Relaxed structures from a DFT study of interstitial Li at the antiphase boundary on (110) in SiC (F-43m)

They can include metastable forms and reference structures, such as a clean host or a free molecule. Learned potentials proposed many of the starting structures, and made any amorphous part.

A guest at one site (C176LiSi176, charge +1), relaxed in r2SCAN:
353
Lattice="6.1609 -8.7129 0 6.1609 8.7129 0 0 0 34.0665" pbc="T T T"
Si 4.621 -6.326 0.679
Si 7.701 -6.326 0.68
C 6.161 -5.237 0.683
Si 1.54 -1.969 0.679
Si 4.621 -1.969 0.679
Si 7.701 -1.969 0.679
Si 10.782 -1.969 0.679
C 3.081 -0.881 0.683
C 6.161 -0.881 0.683
C 9.241 -0.881 0.683
Si 4.621 2.387 0.68
Si 7.701 2.387 0.679
C 3.081 3.476 0.683
C 6.161 3.476 0.683
C 9.241 3.476 0.683
C 6.161 7.832 0.683
Si 6.161 -8.502 2.228
Si 3.081 -4.145 2.228
Si 6.161 -4.145 2.228
Si 9.241 -4.145 2.229
C 4.621 -3.058 2.209
C 7.701 -3.058 2.21
Si 3.081 0.211 2.228
Si 6.161 0.211 2.228
Si 9.241 0.211 2.228
C 1.54 1.298 2.21
C 4.621 1.298 2.21
C 7.701 1.298 2.209
C 10.782 1.298 2.209
Si 6.161 4.567 2.228
C 4.621 5.655 2.21
C 7.701 5.655 2.209
Si 4.621 -6.325 3.743
Si 7.701 -6.325 3.743
Si 1.54 -1.969 3.743
Si 4.621 -1.969 3.743
Si 7.701 -1.969 3.743
Si 10.782 -1.969 3.743
Si 4.621 2.387 3.743
Si 7.701 2.387 3.743
C 6.161 -5.239 3.778
C 3.081 -0.883 3.778
C 6.161 -0.883 3.778
C 9.241 -0.883 3.778
C 3.081 3.474 3.778
C 6.161 3.474 3.778
C 9.241 3.474 3.778
C 6.161 7.83 3.778
Si 6.161 -8.499 5.329
Si 3.081 -4.142 5.329
Si 6.161 -4.142 5.329
Si 9.241 -4.142 5.329
C 4.621 -3.061 5.255
C 7.701 -3.061 5.255
Si 3.081 0.214 5.329
Si 6.161 0.214 5.329
Si 9.241 0.214 5.329
C 1.54 1.295 5.255
C 4.621 1.295 5.255
C 7.701 1.295 5.255
C 10.782 1.295 5.255
Si 6.161 4.57 5.329
C 4.621 5.652 5.255
C 7.701 5.652 5.255
Si 4.621 -6.336 6.778
Si 7.701 -6.336 6.778
Si 1.54 -1.98 6.778
Si 4.621 -1.98 6.778
Si 7.701 -1.979 6.778
Si 10.782 -1.979 6.778
Si 4.621 2.377 6.778
Si 7.701 2.377 6.778
C 6.161 -5.243 6.909
C 3.081 -0.887 6.909
C 6.161 -0.887 6.909
C 9.241 -0.887 6.909
C 3.081 3.47 6.909
C 6.161 3.47 6.909
C 9.241 3.47 6.909
C 6.161 7.826 6.909
C 6.161 -4.556 8.394
C 3.081 -0.2 8.394
C 6.161 -0.2 8.394
C 9.241 -0.2 8.395
C 3.081 4.157 8.394
C 6.161 4.157 8.394
C 9.241 4.157 8.395
C 6.161 8.513 8.394
Si 4.621 -3.463 8.523
Si 7.701 -3.463 8.523
Si 1.54 0.894 8.522
Si 4.621 0.894 8.522
Si 7.701 0.894 8.523
Si 10.782 0.894 8.523
Si 4.621 5.25 8.523
Si 7.701 5.25 8.523
Si 6.161 -5.656 9.971
C 4.621 -2.381 10.049
C 7.701 -2.381 10.049
Si 3.081 -1.3 9.971
Si 6.161 -1.3 9.971
Si 9.241 -1.3 9.971
C 1.54 1.976 10.048
C 4.621 1.976 10.048
C 7.701 1.975 10.049
C 10.782 1.975 10.049
Si 3.081 3.056 9.971
Si 6.161 3.056 9.971
Si 9.241 3.056 9.971
C 4.621 6.332 10.049
C 7.701 6.332 10.049
Si 6.161 7.413 9.971
C 6.161 -4.56 11.526
C 3.081 -0.203 11.525
C 6.161 -0.203 11.526
C 9.241 -0.203 11.526
C 3.081 4.153 11.526
C 6.161 4.153 11.526
C 9.241 4.153 11.526
C 6.161 8.509 11.526
Si 4.621 -3.473 11.557
Si 7.701 -3.473 11.557
Si 1.54 0.883 11.557
Si 4.621 0.883 11.557
Si 7.701 0.883 11.558
Si 10.782 0.883 11.558
Si 4.621 5.239 11.557
Si 7.701 5.239 11.557
Si 6.161 -5.653 13.072
C 4.621 -2.384 13.094
C 7.701 -2.384 13.094
Si 3.081 -1.297 13.072
Si 6.161 -1.297 13.072
Si 9.241 -1.297 13.072
C 1.54 1.973 13.093
C 4.621 1.973 13.093
C 7.701 1.972 13.094
C 10.782 1.972 13.094
Si 3.081 3.06 13.072
Si 6.161 3.06 13.072
Si 9.241 3.06 13.072
C 4.621 6.329 13.094
C 7.701 6.329 13.094
Si 6.161 7.416 13.072
C 6.161 -4.561 14.621
Si 4.62 -3.473 14.622
Si 7.701 -3.473 14.622
C 3.08 -0.205 14.62
C 6.161 -0.205 14.621
C 9.241 -0.205 14.621
Si 1.54 0.884 14.619
Si 4.621 0.884 14.619
Si 7.702 0.884 14.622
Si 10.781 0.884 14.622
C 3.08 4.151 14.621
C 6.161 4.152 14.621
C 9.241 4.151 14.621
Si 4.621 5.24 14.622
Si 7.701 5.24 14.622
C 6.161 8.508 14.621
Si 6.16 -5.652 16.157
C 4.62 -2.383 16.165
C 7.702 -2.385 16.165
Si 3.08 -1.296 16.155
Si 6.162 -1.296 16.156
Si 9.241 -1.296 16.158
C 1.54 1.973 16.161
C 4.621 1.973 16.161
C 7.701 1.972 16.165
C 10.782 1.972 16.165
Si 3.08 3.061 16.156
Si 6.162 3.061 16.157
Si 9.241 3.061 16.158
C 4.62 6.328 16.165
C 7.701 6.329 16.165
Si 6.16 7.416 16.156
C 6.16 -4.56 17.707
Si 4.62 -3.472 17.693
Si 7.701 -3.473 17.694
C 3.08 -0.204 17.708
C 6.161 -0.206 17.708
C 9.241 -0.206 17.709
Si 1.538 0.882 17.685
Si 4.623 0.882 17.685
Si 7.702 0.884 17.695
Si 10.78 0.884 17.695
C 3.08 4.15 17.709
C 6.162 4.153 17.707
C 9.241 4.151 17.709
Si 4.621 5.24 17.694
Si 7.702 5.241 17.693
C 6.161 8.507 17.708
Si 6.154 -5.647 19.242
C 4.622 -2.386 19.239
C 7.702 -2.385 19.234
Si 3.08 -1.304 19.237
Si 6.166 -1.302 19.24
Si 9.241 -1.295 19.247
C 1.535 1.978 19.223
C 4.626 1.978 19.223
C 7.702 1.971 19.237
C 10.781 1.971 19.237
Si 3.08 3.063 19.245
Si 6.168 3.065 19.242
Si 9.241 3.06 19.246
C 4.62 6.327 19.234
C 7.7 6.327 19.239
Si 6.156 7.411 19.24
Si 1.485 0.884 20.718
Si 4.676 0.884 20.718
C 6.165 -4.564 20.806
Si 4.623 -3.483 20.763
Si 7.696 -3.465 20.765
C 3.08 -0.21 20.799
C 6.176 -0.212 20.803
C 9.241 -0.206 20.808
Si 7.711 0.885 20.767
Si 10.772 0.885 20.767
C 6.157 4.148 20.806
C 9.241 4.149 20.807
C 3.08 4.165 20.799
Si 4.626 5.248 20.765
Si 7.699 5.23 20.763
C 6.146 8.501 20.803
C 4.632 -2.401 22.287
C 7.702 -2.383 22.286
Li 3.081 0.872 22.345
C 1.538 1.974 22.294
C 4.623 1.974 22.294
C 7.7 1.971 22.288
C 10.783 1.971 22.288
C 4.62 6.33 22.286
C 7.689 6.312 22.287
Si 6.153 -5.651 22.362
Si 3.08 -1.385 22.358
Si 6.166 -1.304 22.36
Si 9.241 -1.298 22.361
Si 3.081 3.142 22.368
Si 6.169 3.062 22.362
Si 9.241 3.057 22.362
Si 6.156 7.409 22.36
Si 4.624 -3.471 23.824
Si 7.693 -3.449 23.822
Si 7.713 0.896 23.819
Si 10.77 0.896 23.819
Si 7.698 5.242 23.824
Si 4.629 5.264 23.822
C 6.165 -4.56 23.947
C 3.081 -0.188 23.95
C 6.183 -0.216 23.949
C 9.241 -0.203 23.945
Si 1.465 0.901 23.881
Si 4.696 0.902 23.881
C 6.157 4.153 23.947
C 9.241 4.153 23.945
C 6.139 8.497 23.949
C 3.081 4.179 23.957
C 6.156 -5.236 25.438
C 3.081 -0.881 25.427
C 6.164 -0.891 25.441
C 9.241 -0.887 25.433
C 3.081 3.468 25.428
C 6.166 3.476 25.438
C 9.241 3.469 25.433
C 6.158 7.822 25.441
Si 4.619 -6.337 25.57
Si 7.692 -6.319 25.593
Si 1.538 -1.982 25.568
Si 4.623 -1.982 25.568
Si 7.703 -1.979 25.574
Si 10.78 -1.979 25.574
Si 4.63 2.394 25.593
Si 7.703 2.376 25.57
Si 6.158 -8.499 27.026
Si 3.081 -4.143 27.021
Si 6.158 -4.138 27.024
Si 9.241 -4.142 27.027
Si 3.081 0.218 27.025
Si 6.164 0.214 27.026
Si 9.241 0.213 27.021
Si 6.164 4.575 27.024
C 4.618 -3.057 27.089
C 7.702 -3.062 27.09
C 1.54 1.298 27.096
C 4.621 1.298 27.096
C 7.702 1.296 27.089
C 10.781 1.296 27.089
C 4.62 5.651 27.09
C 7.704 5.656 27.089
Si 4.62 -6.325 28.609
Si 7.7 -6.324 28.615
C 6.16 -5.238 28.567
Si 1.541 -1.968 28.609
Si 4.62 -1.968 28.609
Si 7.702 -1.969 28.61
Si 10.781 -1.969 28.61
C 3.081 -0.88 28.566
C 6.161 -0.883 28.567
C 9.241 -0.882 28.566
Si 4.622 2.389 28.615
Si 7.702 2.388 28.609
C 3.081 3.474 28.569
C 6.162 3.475 28.567
C 9.241 3.474 28.566
C 6.161 7.83 28.567
Si 6.16 -8.502 30.126
Si 3.081 -4.145 30.124
Si 6.16 -4.144 30.126
Si 9.241 -4.144 30.127
C 4.62 -3.057 30.135
C 7.701 -3.058 30.136
Si 3.081 0.212 30.126
Si 6.162 0.211 30.126
Si 9.241 0.211 30.125
C 1.54 1.299 30.138
C 4.621 1.299 30.138
C 7.701 1.299 30.135
C 10.782 1.299 30.135
Si 6.162 4.568 30.126
C 4.621 5.655 30.136
C 7.702 5.656 30.135
Si 4.621 -6.326 31.674
Si 7.701 -6.325 31.676
C 6.161 -5.237 31.662
Si 1.54 -1.969 31.674
Si 4.621 -1.969 31.674
Si 7.701 -1.969 31.675
Si 10.782 -1.969 31.675
C 3.081 -0.88 31.662
C 6.161 -0.88 31.663
C 9.241 -0.88 31.662
Si 4.621 2.387 31.676
Si 7.701 2.387 31.674
C 3.081 3.476 31.663
C 6.161 3.476 31.662
C 9.241 3.476 31.662
C 6.161 7.832 31.663
Si 6.161 -8.503 33.21
Si 3.081 -4.146 33.21
Si 6.161 -4.146 33.21
Si 9.241 -4.146 33.211
C 4.621 -3.058 33.206
C 7.701 -3.058 33.206
Si 3.081 0.21 33.21
Si 6.161 0.21 33.21
Si 9.241 0.21 33.21
C 1.54 1.298 33.207
C 4.621 1.298 33.207
C 7.701 1.298 33.206
C 10.782 1.298 33.206
Si 6.161 4.567 33.21
C 4.621 5.655 33.206
C 7.701 5.655 33.206

A guest at one site (C176LiSi176, charge +1), relaxed in r2SCAN:
353
Lattice="6.1609 -8.7129 0 6.1609 8.7129 0 0 0 34.0665" pbc="T T T"
Si 4.621 -6.327 0.678
Si 7.701 -6.327 0.678
C 6.161 -5.238 0.683
Si 1.54 -1.97 0.678
Si 4.621 -1.97 0.678
Si 7.701 -1.97 0.678
Si 10.782 -1.97 0.678
C 3.08 -0.881 0.683
C 6.161 -0.881 0.683
C 9.241 -0.881 0.683
Si 4.621 2.386 0.678
Si 7.701 2.386 0.678
C 3.08 3.475 0.683
C 6.161 3.475 0.683
C 9.241 3.475 0.683
C 6.161 7.832 0.683
Si 6.161 -8.502 2.227
Si 3.08 -4.146 2.227
Si 6.161 -4.146 2.227
Si 9.241 -4.146 2.227
C 4.621 -3.059 2.209
C 7.701 -3.059 2.21
Si 3.08 0.21 2.227
Si 6.161 0.21 2.227
Si 9.241 0.21 2.227
C 1.54 1.298 2.209
C 4.621 1.298 2.209
C 7.701 1.298 2.209
C 10.782 1.298 2.209
Si 6.161 4.567 2.227
C 4.621 5.654 2.209
C 7.701 5.654 2.209
Si 4.621 -6.326 3.742
Si 7.701 -6.326 3.742
Si 1.54 -1.969 3.742
Si 4.621 -1.969 3.742
Si 7.701 -1.969 3.742
Si 10.782 -1.969 3.742
Si 4.621 2.387 3.742
Si 7.701 2.387 3.742
C 6.161 -5.24 3.778
C 3.08 -0.883 3.778
C 6.161 -0.883 3.778
C 9.241 -0.883 3.778
C 3.08 3.473 3.778
C 6.161 3.473 3.778
C 9.241 3.473 3.778
C 6.161 7.83 3.778
Si 6.161 -8.499 5.328
Si 3.08 -4.143 5.328
Si 6.161 -4.143 5.328
Si 9.241 -4.143 5.328
C 4.621 -3.062 5.255
C 7.701 -3.061 5.255
Si 3.08 0.214 5.328
Si 6.161 0.214 5.328
Si 9.241 0.214 5.328
C 1.54 1.295 5.255
C 4.621 1.295 5.255
C 7.701 1.295 5.255
C 10.782 1.295 5.255
Si 6.161 4.57 5.328
C 4.621 5.651 5.255
C 7.701 5.651 5.255
Si 4.621 -6.336 6.776
Si 7.701 -6.336 6.776
Si 1.54 -1.979 6.777
Si 4.621 -1.979 6.776
Si 7.701 -1.979 6.776
Si 10.782 -1.979 6.776
Si 4.621 2.377 6.776
Si 7.701 2.377 6.776
C 6.161 -5.243 6.908
C 3.08 -0.887 6.909
C 6.161 -0.887 6.909
C 9.241 -0.887 6.909
C 3.08 3.47 6.908
C 6.161 3.47 6.909
C 9.241 3.47 6.909
C 6.161 7.826 6.909
C 6.161 -4.556 8.394
C 3.08 -0.199 8.394
C 6.161 -0.199 8.394
C 9.241 -0.199 8.394
C 3.08 4.157 8.394
C 6.161 4.157 8.394
C 9.241 4.157 8.394
C 6.161 8.514 8.394
Si 4.621 -3.462 8.521
Si 7.701 -3.462 8.521
Si 1.54 0.894 8.521
Si 4.621 0.894 8.521
Si 7.701 0.894 8.521
Si 10.782 0.894 8.521
Si 4.621 5.251 8.521
Si 7.701 5.251 8.521
Si 6.161 -5.656 9.969
C 4.621 -2.38 10.048
C 7.701 -2.38 10.048
Si 3.08 -1.299 9.97
Si 6.161 -1.299 9.969
Si 9.241 -1.299 9.969
C 1.54 1.976 10.048
C 4.621 1.976 10.048
C 7.701 1.976 10.048
C 10.782 1.976 10.048
Si 3.081 3.057 9.969
Si 6.161 3.057 9.97
Si 9.241 3.057 9.97
C 4.621 6.333 10.048
C 7.701 6.333 10.049
Si 6.161 7.413 9.97
C 6.161 -4.559 11.524
C 3.08 -0.202 11.525
C 6.161 -0.202 11.525
C 9.241 -0.202 11.525
C 3.081 4.154 11.524
C 6.161 4.154 11.526
C 9.241 4.154 11.526
C 6.161 8.51 11.525
Si 4.62 -3.472 11.556
Si 7.701 -3.472 11.555
Si 1.54 0.884 11.556
Si 4.621 0.884 11.556
Si 7.701 0.884 11.556
Si 10.781 0.884 11.556
Si 4.621 5.241 11.556
Si 7.701 5.24 11.557
Si 6.16 -5.652 13.068
C 4.62 -2.382 13.093
C 7.701 -2.383 13.093
Si 3.08 -1.295 13.071
Si 6.161 -1.295 13.07
Si 9.241 -1.295 13.07
C 1.54 1.974 13.094
C 4.621 1.974 13.093
C 7.701 1.974 13.094
C 10.781 1.974 13.093
Si 3.081 3.061 13.068
Si 6.161 3.061 13.071
Si 9.241 3.061 13.071
C 4.621 6.33 13.093
C 7.701 6.33 13.094
Si 6.161 7.417 13.071
C 6.161 -4.559 14.616
Si 4.619 -3.47 14.62
Si 7.701 -3.471 14.618
C 3.08 -0.203 14.621
C 6.161 -0.204 14.62
C 9.241 -0.204 14.62
Si 1.54 0.885 14.62
Si 4.621 0.885 14.619
Si 7.701 0.886 14.621
Si 10.781 0.885 14.619
C 3.081 4.154 14.616
C 6.161 4.153 14.621
C 9.241 4.153 14.621
Si 4.622 5.243 14.62
Si 7.701 5.242 14.622
C 6.161 8.51 14.621
Si 6.159 -5.652 16.145
Si 3.082 3.061 16.145
C 4.619 -2.38 16.163
C 7.701 -2.384 16.164
Si 3.079 -1.293 16.157
Si 6.161 -1.294 16.156
Si 9.241 -1.294 16.156
C 1.54 1.975 16.167
C 4.621 1.974 16.163
C 7.701 1.974 16.165
C 10.781 1.974 16.163
Si 6.162 3.063 16.158
Si 9.24 3.063 16.158
C 4.622 6.333 16.163
C 7.701 6.331 16.166
Si 6.162 7.42 16.157
C 6.156 -4.553 17.692
Si 4.613 -3.464 17.691
Si 7.701 -3.466 17.693
C 3.081 -0.204 17.713
C 6.162 -0.204 17.706
C 9.241 -0.204 17.706
Si 1.54 0.88 17.692
Si 4.626 0.881 17.689
Si 7.701 0.887 17.696
Si 10.777 0.881 17.689
C 3.086 4.16 17.692
C 6.162 4.152 17.71
C 9.24 4.152 17.71
Si 4.629 5.249 17.691
Si 7.701 5.243 17.697
C 6.16 8.509 17.713
Si 6.102 -5.651 19.191
C 4.625 -2.387 19.237
C 7.701 -2.366 19.227
Si 3.083 -1.304 19.247
Si 6.155 -1.284 19.248
Si 9.247 -1.284 19.248
C 1.54 1.972 19.241
C 4.637 1.965 19.233
C 7.701 1.971 19.239
C 10.765 1.965 19.233
Si 3.14 3.062 19.192
C 4.617 6.326 19.237
C 7.701 6.327 19.239
Si 6.158 7.409 19.247
Si 6.172 3.064 19.251
Si 9.231 3.064 19.251
Li 7.701 -5.647 20.793
C 6.159 -4.555 20.811
Si 4.612 -3.467 20.775
Si 7.701 -3.385 20.773
C 3.092 -0.22 20.811
C 6.16 -0.202 20.81
C 9.242 -0.202 20.81
Si 1.54 0.802 20.779
Si 4.624 0.884 20.775
Si 7.701 0.887 20.775
Si 10.778 0.884 20.775
C 3.082 4.158 20.811
C 6.16 4.151 20.81
C 9.242 4.151 20.81
Si 4.629 5.246 20.775
Si 7.701 5.242 20.775
C 6.149 8.493 20.811
C 4.625 -2.385 22.292
C 7.701 -2.363 22.305
C 1.54 1.965 22.3
C 4.635 1.967 22.295
C 7.701 1.973 22.29
C 10.767 1.967 22.295
C 4.616 6.328 22.292
C 7.701 6.329 22.291
Si 6.106 -5.657 22.43
Si 3.083 -1.309 22.374
Si 6.155 -1.288 22.373
Si 9.247 -1.288 22.373
Si 3.135 3.055 22.43
Si 6.171 3.06 22.369
Si 9.231 3.06 22.369
Si 6.158 7.404 22.374
Si 4.612 -3.455 23.828
Si 7.701 -3.459 23.827
Si 1.54 0.887 23.834
Si 4.625 0.891 23.831
Si 7.701 0.897 23.824
Si 10.777 0.891 23.831
Si 4.629 5.258 23.828
Si 7.701 5.251 23.824
C 3.082 -0.202 23.946
C 6.162 4.156 23.948
C 9.24 4.156 23.947
C 6.159 8.511 23.946
C 6.156 -4.551 23.967
C 6.161 -0.199 23.952
C 9.241 -0.199 23.952
C 3.085 4.162 23.967
C 6.16 -5.243 25.445
C 3.08 -0.886 25.436
C 6.161 -0.888 25.436
C 9.241 -0.888 25.436
C 3.081 3.47 25.445
C 6.161 3.469 25.434
C 9.241 3.469 25.434
C 6.162 7.827 25.436
Si 4.619 -6.336 25.576
Si 7.701 -6.334 25.578
Si 1.54 -1.98 25.571
Si 4.62 -1.977 25.575
Si 7.701 -1.979 25.575
Si 10.782 -1.977 25.575
Si 4.622 2.377 25.576
Si 7.701 2.377 25.571
Si 6.161 -8.499 27.023
Si 3.08 -4.143 27.022
Si 6.16 -4.141 27.028
Si 9.242 -4.141 27.028
Si 3.08 0.214 27.023
Si 6.162 0.213 27.023
Si 9.24 0.213 27.023
Si 6.161 4.57 27.022
C 4.62 -3.061 27.091
C 7.701 -3.061 27.092
C 1.54 1.295 27.091
C 4.621 1.294 27.091
C 7.701 1.295 27.089
C 10.781 1.294 27.091
C 4.621 5.652 27.091
C 7.701 5.651 27.089
Si 4.62 -6.326 28.61
Si 7.701 -6.326 28.611
C 6.161 -5.24 28.569
Si 1.54 -1.97 28.608
Si 4.62 -1.969 28.61
Si 7.701 -1.969 28.61
Si 10.782 -1.969 28.61
C 3.08 -0.883 28.567
C 6.161 -0.883 28.568
C 9.241 -0.883 28.568
Si 4.621 2.387 28.61
Si 7.701 2.387 28.608
C 3.081 3.473 28.569
C 6.161 3.473 28.567
C 9.241 3.473 28.567
C 6.161 7.83 28.567
Si 6.161 -8.503 30.125
Si 3.08 -4.146 30.124
Si 6.161 -4.146 30.126
Si 9.241 -4.146 30.126
C 4.62 -3.059 30.136
C 7.701 -3.059 30.136
Si 3.08 0.21 30.125
Si 6.161 0.21 30.125
Si 9.241 0.21 30.125
C 1.54 1.297 30.136
C 4.621 1.297 30.136
C 7.701 1.298 30.135
C 10.781 1.297 30.136
Si 6.161 4.567 30.124
C 4.621 5.654 30.136
C 7.701 5.654 30.135
Si 4.621 -6.327 31.674
Si 7.701 -6.327 31.674
C 6.161 -5.238 31.663
Si 1.54 -1.97 31.673
Si 4.621 -1.97 31.674
Si 7.701 -1.97 31.674
Si 10.782 -1.97 31.674
C 3.08 -0.881 31.662
C 6.161 -0.881 31.663
C 9.241 -0.881 31.663
Si 4.621 2.386 31.674
Si 7.701 2.386 31.673
C 3.08 3.475 31.663
C 6.161 3.475 31.662
C 9.241 3.475 31.662
C 6.161 7.831 31.662
Si 6.161 -8.503 33.209
Si 3.08 -4.147 33.209
Si 6.161 -4.147 33.21
Si 9.241 -4.147 33.21
C 4.621 -3.059 33.206
C 7.701 -3.059 33.206
Si 3.08 0.209 33.209
Si 6.161 0.209 33.209
Si 9.241 0.209 33.209
C 1.54 1.297 33.206
C 4.621 1.297 33.206
C 7.701 1.298 33.206
C 10.781 1.297 33.206
Si 6.161 4.566 33.209
C 4.621 5.654 33.206
C 7.701 5.654 33.206
